Relaxed surfaces of VCrGeC (P-3m1)

Miller indices refer to the conventional cell with roughly a = 2.9 Å, c = 12.0 Å. A slab's termination, or an adsorbate's site, needn't be the most stable one. Unless it was free, the lattice is the bulk crystal's, which may come from another functional.

A (0001) slab (2 C, 2 Cr, 2 Ge and 2 V atoms), relaxed in PBEsol with the first 3 atoms held:
8
Lattice="2.9314 0 0 -1.4657 2.5387 0 0 0 24.6662" pbc="T T F"
Ge 0 1.692 11.204
V 1.466 0.846 13.215
C 0 0 14.295
Cr 0 1.692 7.355
C 0 0 8.269
Cr 1.466 0.846 9.347
V 0 1.692 15.365
Ge 1.466 0.846 17.55

A (10-10) slab (10 C, 10 Cr, 10 Ge and 10 V atoms), relaxed in PBEsol:
40
Lattice="2.9314 0 0 0 12.0197 0 0 0 28.0996" pbc="T T F"
Ge 1.466 8.879 7.36
V 0 10.83 8.33
Cr 0 7.089 8.396
C 1.466 0.01 8.885
C 1.466 5.972 8.972
V 0 0.999 9.822
Cr 0 5.048 9.916
Ge 0 8.923 9.9
Ge 1.466 3.074 10.432
Cr 1.466 7.052 10.728
V 1.466 10.923 10.704
C 0 0.017 11.528
C 0 5.985 11.535
V 1.466 1.107 12.37
Cr 1.466 4.984 12.377
Ge 1.466 8.937 12.4
Ge 0 3.082 13.144
Cr 0 7.032 13.23
V 0 10.944 13.206
C 1.466 0 14.05
C 1.466 6.01 14.05
V 0 1.075 14.894
Cr 0 4.987 14.869
Ge 0 8.937 14.956
Ge 1.466 3.083 15.7
Cr 1.466 7.036 15.722
V 1.466 10.912 15.729
C 0 6.034 16.565
C 0 12.002 16.571
V 1.466 1.097 17.395
Cr 1.466 4.967 17.371
Ge 1.466 8.945 17.668
Ge 0 3.097 18.199
Cr 0 6.972 18.183
V 0 11.021 18.278
C 1.466 6.048 19.127
C 1.466 12.01 19.215
Cr 0 4.931 19.703
V 0 1.189 19.77
Ge 1.466 3.141 20.739

A (10-12) slab (10 C, 10 Cr, 10 Ge and 10 V atoms), relaxed in PBEsol:
40
Lattice="2.9314 0 0 0 13.0481 0 0 0 26.3136" pbc="T T F"
V 0 9.153 7.477
Ge 0 6.722 7.687
C 1.466 10.066 8.347
Cr 1.466 4.728 8.4
C 0 3.486 8.52
Ge 0 0.202 8.773
Cr 1.466 2.257 9.046
V 1.466 8.37 9.616
V 0 10.702 9.572
Ge 1.466 5.964 10.394
Cr 0 3.868 10.535
C 0 9.074 10.796
C 1.466 2.579 10.89
Ge 1.466 12.305 11.082
Cr 0 1.321 11.258
V 0 7.43 11.962
V 1.466 9.761 11.992
Ge 0 4.951 12.791
Cr 1.466 2.877 12.853
C 0 1.585 13.157
C 1.466 8.109 13.157
Cr 1.466 0.293 13.46
Ge 0 11.267 13.523
V 1.466 6.457 14.322
V 0 8.787 14.352
Cr 0 1.849 15.055
Ge 1.466 3.913 15.232
C 1.466 0.59 15.424
C 0 7.143 15.518
Cr 0 12.35 15.778
Ge 1.466 10.254 15.92
V 0 5.515 16.741
V 1.466 7.848 16.698
Cr 1.466 0.912 17.268
Ge 0 2.968 17.541
C 0 12.731 17.794
Cr 1.466 11.489 17.914
C 1.466 6.151 17.967
Ge 0 9.495 18.627
V 0 7.064 18.837

A (01-12) slab (10 C, 10 Cr, 10 Ge and 10 V atoms), relaxed in PBEsol:
40
Lattice="2.9314 0 0 0 13.0481 0 0 0 26.2556" pbc="T T F"
Cr 0 7.434 7.648
Ge 0 9.777 7.681
V 1.466 11.86 8.326
C 0 0.136 8.389
C 1.466 6.522 8.394
Ge 0 3.546 8.708
V 1.466 1.41 8.887
Cr 0 5.955 9.593
Cr 1.466 8.116 9.681
Ge 1.466 10.489 10.366
V 0 12.733 10.464
C 1.466 1.021 10.821
C 0 7.496 10.833
Ge 1.466 4.47 11.033
V 0 2.34 11.189
Cr 0 9.113 11.947
Cr 1.466 6.909 12.003
V 1.466 0.633 12.776
Ge 0 11.523 12.751
C 0 1.976 13.128
C 1.466 8.5 13.128
V 1.466 3.319 13.479
Ge 0 5.476 13.504
Cr 0 7.886 14.309
Cr 1.466 10.09 14.253
V 0 1.611 15.067
Ge 1.466 12.529 15.222
C 1.466 2.931 15.435
C 0 9.503 15.423
V 0 4.267 15.792
Ge 1.466 6.51 15.89
Cr 1.466 8.884 16.574
Cr 0 11.045 16.662
V 1.466 2.541 17.369
Ge 0 0.405 17.548
C 0 3.815 17.866
V 1.466 5.14 17.93
C 1.466 10.478 17.862
Ge 0 7.222 18.575
Cr 0 9.566 18.607

A (01-13) slab (20 C, 20 Cr, 20 Ge and 20 V atoms), relaxed in PBEsol:
80
Lattice="5.8628 0 0 -1.4657 14.2294 0 0 0 25.2822" pbc="T T F"
C 0 5.198 7.571
Ge 1.497 2.218 7.997
Ge 4.366 2.217 7.997
Ge 0 9.368 8.208
Ge 2.932 9.377 8.207
C -0.001 12.95 8.246
C 2.933 12.949 8.251
Cr 0 6.903 8.365
Cr 2.932 6.965 8.421
V 1.465 11.619 8.417
V 4.398 11.624 8.418
V 0 0.075 8.516
V 2.932 0.065 8.52
Cr 1.411 4.739 8.679
Cr 4.452 4.739 8.679
C 1.472 6.506 9.499
C 4.392 6.503 9.5
Ge 0.001 3.506 10.242
Ge 2.931 3.482 10.197
Cr 1.466 8.245 10.353
Cr 4.396 8.243 10.353
V -0.001 12.899 10.362
V 2.932 12.902 10.365
C 0.001 0.047 10.494
C 2.931 0.047 10.495
V 1.465 1.412 10.654
V 4.398 1.412 10.654
Ge 1.467 10.688 10.675
Ge 4.395 10.684 10.674
Cr 0.001 6.02 10.753
Cr 2.93 6.039 10.77
C 0 7.801 11.587
C 2.931 7.809 11.592
Cr 0.005 9.566 12.427
Cr 2.926 9.565 12.431
Ge 1.467 4.866 12.459
Ge 4.396 4.865 12.457
V 1.466 14.211 12.49
V 4.397 14.204 12.492
C 1.466 1.359 12.641
C 4.397 1.359 12.641
V 0 2.736 12.792
V 2.931 2.743 12.79
Ge -0.001 12.081 12.823
Ge 2.933 12.082 12.825
Cr 1.46 7.381 12.855
Cr 4.402 7.382 12.851
C 1.466 9.146 13.696
C 4.397 9.137 13.69
Cr 1.465 10.927 14.529
Cr 4.398 10.908 14.513
V 1.467 1.306 14.628
V 4.396 1.305 14.628
Ge -0.002 6.259 14.607
Ge 2.933 6.263 14.608
C 0 2.67 14.788
C 2.931 2.67 14.789
V 1.466 4.048 14.92
V 4.396 4.045 14.917
Cr -0.001 8.702 14.929
Cr 2.933 8.704 14.93
Ge 1.465 13.44 15.04
Ge 4.397 13.465 15.085
C -0.006 10.441 15.784
C 2.937 10.443 15.782
Cr 0.054 12.208 16.603
Cr 2.876 12.208 16.603
V 2.931 2.643 16.766
V 0 2.653 16.762
V 0 5.327 16.865
V 2.931 5.323 16.864
Cr 1.466 10.044 16.917
Cr 4.396 9.982 16.861
C 1.466 3.997 17.036
C 4.396 3.998 17.031
Ge 1.465 7.579 17.074
Ge 4.397 7.57 17.075
Ge 1.435 0.5 17.285
Ge 4.428 0.501 17.285
C 1.466 11.749 17.711

A (01-14) slab (12 C, 12 Cr, 12 Ge and 12 V atoms), relaxed in PBEsol:
48
Lattice="2.9314 0 0 0 15.735 0 0 0 25.6605" pbc="T T F"
Ge 0 3.55 7.163
Cr 0 6.222 7.739
C 0 0.058 7.865
V 1.466 1.429 7.951
C 0 8.042 8.012
V 1.466 14.5 8.217
Ge 0 12.22 8.356
Cr 0 9.772 8.768
Ge 1.466 5.054 9.19
Cr 1.466 7.679 9.277
C 1.466 1.683 9.912
V 0 3.06 9.872
V 0 0.301 9.973
C 1.466 9.529 9.964
Cr 1.466 11.392 10.58
Ge 1.466 13.869 10.579
Ge 0 6.725 11.162
Cr 0 9.299 11.302
C 0 3.289 11.85
V 1.466 4.668 11.83
V 1.466 1.899 11.897
C 0 11.165 11.869
Cr 0 13.013 12.48
Ge 0 15.552 12.513
Ge 1.466 8.374 13.148
Cr 1.466 10.914 13.181
V 0 3.524 13.831
C 1.466 4.903 13.811
V 0 6.293 13.764
C 1.466 12.761 13.791
Cr 1.466 14.628 14.358
Ge 1.466 1.467 14.499
Ge 0 10.058 15.081
Cr 0 12.534 15.08
C 0 6.508 15.749
V 1.466 7.891 15.687
C 0 14.397 15.696
V 1.466 5.131 15.788
Cr 0 0.512 16.383
Ge 0 3.137 16.471
Cr 1.466 14.155 16.893
Ge 1.466 11.706 17.304
V 0 9.426 17.443
C 1.466 0.15 17.648
V 0 6.762 17.71
C 1.466 8.133 17.795
Cr 1.466 1.969 17.921
Ge 1.466 4.642 18.498

A (10-15) slab (24 C, 24 Cr, 24 Ge and 24 V atoms), relaxed in PBEsol:
96
Lattice="5.8628 0 0 1.4657 17.4812 0 0 0 25.0332" pbc="T T F"
Ge 1.48 12.951 7.235
Ge 4.41 13.012 7.211
C 1.465 17.375 7.374
V 1.465 15.521 7.693
V 4.397 15.481 7.744
C 2.931 7.807 8.164
C 5.862 7.807 8.166
Cr 1.465 6.536 8.265
Cr 4.396 6.539 8.262
V 1.437 0.144 8.582
V 4.425 0.144 8.583
Cr 1.465 9.01 8.582
Cr 4.396 9.012 8.584
Ge 1.487 2.859 8.732
Ge 4.374 2.859 8.731
Ge 2.932 11.14 8.788
Ge 5.857 11.141 8.787
C 2.925 15.641 8.989
C 5.869 15.641 8.989
V 2.931 13.661 9.411
V 5.865 13.661 9.411
Cr 2.931 4.657 9.844
Cr 5.863 4.653 9.836
C 1.464 5.955 10.031
C 4.398 5.956 10.027
Cr 2.93 7.313 10.201
Cr 5.863 7.312 10.203
V 1.466 15.789 10.355
V 4.397 15.807 10.358
Ge 2.93 0.996 10.538
Ge 5.864 1.011 10.506
C 1.466 13.799 10.76
C 4.398 13.813 10.761
Ge 1.465 9.268 10.911
Ge 4.397 9.266 10.914
V 1.466 11.821 11.123
V 4.397 11.823 11.117
Cr 1.472 2.841 11.476
Cr 4.391 2.84 11.472
C 2.931 4.137 11.688
C 5.863 4.129 11.681
Cr 1.463 5.44 11.937
Cr 4.399 5.438 11.934
V 2.932 13.926 12.127
V 5.863 13.926 12.128
Ge 2.929 16.56 12.343
Ge 5.866 16.56 12.344
C 2.931 11.951 12.516
C 5.863 11.951 12.517
Ge 2.929 7.342 12.69
Ge 5.865 7.342 12.69
V 2.931 9.976 12.905
V 5.862 9.976 12.906
Cr 2.929 0.983 13.099
Cr 5.865 0.981 13.096
C 4.397 2.284 13.345
C 1.466 2.292 13.353
Cr 2.938 3.581 13.561
Cr 5.857 3.58 13.557
V 1.466 12.081 13.91
V 4.397 12.079 13.916
Ge 1.466 14.634 14.122
Ge 4.398 14.636 14.119
C 1.465 10.103 14.273
C 4.396 10.09 14.272
Ge 1.464 5.41 14.527
Ge 4.399 5.425 14.496
V 1.465 8.113 14.678
V 4.397 8.095 14.675
Cr 2.931 16.59 14.83
Cr 5.864 16.59 14.832
C 2.931 0.466 15.006
C 5.864 0.466 15.002
Cr 1.466 1.769 15.197
Cr 4.398 1.764 15.189
V 2.929 10.241 15.622
V 5.863 10.241 15.622
C 2.925 8.261 16.044
C 5.869 8.261 16.044
Ge 2.937 12.762 16.247
Ge 5.862 12.762 16.245
Ge 2.955 3.562 16.302
Ge 5.841 3.562 16.301
V 2.904 6.277 16.45
Cr 4.399 14.89 16.449
V 5.891 6.277 16.451
Cr 1.466 14.892 16.451
Cr 1.467 17.366 16.768
Cr 4.398 17.364 16.771
C 2.933 16.095 16.867
C 5.864 16.095 16.869
V 1.466 8.381 17.34
V 4.397 8.422 17.289
C 1.466 6.528 17.659
Ge 4.384 10.89 17.822
Ge 1.451 10.951 17.798

A (01-18) slab (18 C, 18 Cr, 18 Ge and 18 V atoms), relaxed in PBEsol:
72
Lattice="2.9314 0 0 0 23.5996 0 0 0 25.9145" pbc="T T F"
Ge 1.466 5.186 7.125
V 1.466 1.199 7.39
C 0 23.494 7.655
C 0 11.921 7.811
Cr 0 13.765 8.022
Cr 0 10.123 8.091
Ge 1.466 18.18 8.136
Ge 0 7.457 8.32
V 1.466 22.388 8.415
V 0 3.483 8.511
C 1.466 2.215 9.04
Cr 1.466 12.005 9.176
C 1.466 14.018 9.19
Ge 0 20.34 9.241
Cr 1.466 15.992 9.251
V 0 0.909 9.551
V 1.466 5.7 9.804
Ge 1.466 9.54 9.879
C 0 4.405 10.268
Cr 0 18.14 10.42
Cr 0 14.229 10.539
C 0 16.199 10.484
V 1.466 3.115 10.802
Ge 1.466 22.671 10.841
V 0 7.852 11.147
Ge 0 11.767 11.243
C 1.466 6.561 11.608
Cr 1.466 20.308 11.648
C 1.466 18.367 11.704
Cr 1.466 16.406 11.811
Ge 0 1.305 12.076
V 0 5.272 12.093
V 1.466 10.034 12.489
Ge 1.466 13.964 12.551
Cr 0 22.495 12.895
C 0 8.739 12.957
Cr 0 18.582 13.019
C 0 20.539 12.957
Ge 1.466 3.514 13.364
V 1.466 7.444 13.426
V 0 12.205 13.822
Ge 0 16.173 13.839
Cr 1.466 1.072 14.104
C 1.466 22.71 14.211
C 1.466 10.917 14.306
Cr 1.466 20.769 14.266
Ge 0 5.71 14.671
V 0 9.626 14.767
V 1.466 14.363 15.112
Ge 1.466 18.406 15.073
C 0 1.279 15.431
Cr 0 3.249 15.376
Cr 0 22.937 15.495
C 0 13.073 15.646
Ge 1.466 7.938 16.036
V 1.466 11.778 16.111
V 0 16.569 16.364
Cr 1.466 1.486 16.664
C 1.466 3.46 16.725
Cr 1.466 5.473 16.738
Ge 0 20.738 16.674
C 1.466 15.262 16.875
V 0 13.995 17.404
V 1.466 18.689 17.5
Ge 0 10.02 17.594
Cr 0 7.355 17.823
Ge 1.466 22.897 17.779
Cr 0 3.713 17.892
C 0 5.556 18.104
C 0 17.584 18.259
V 1.466 16.279 18.524
Ge 1.466 12.291 18.79
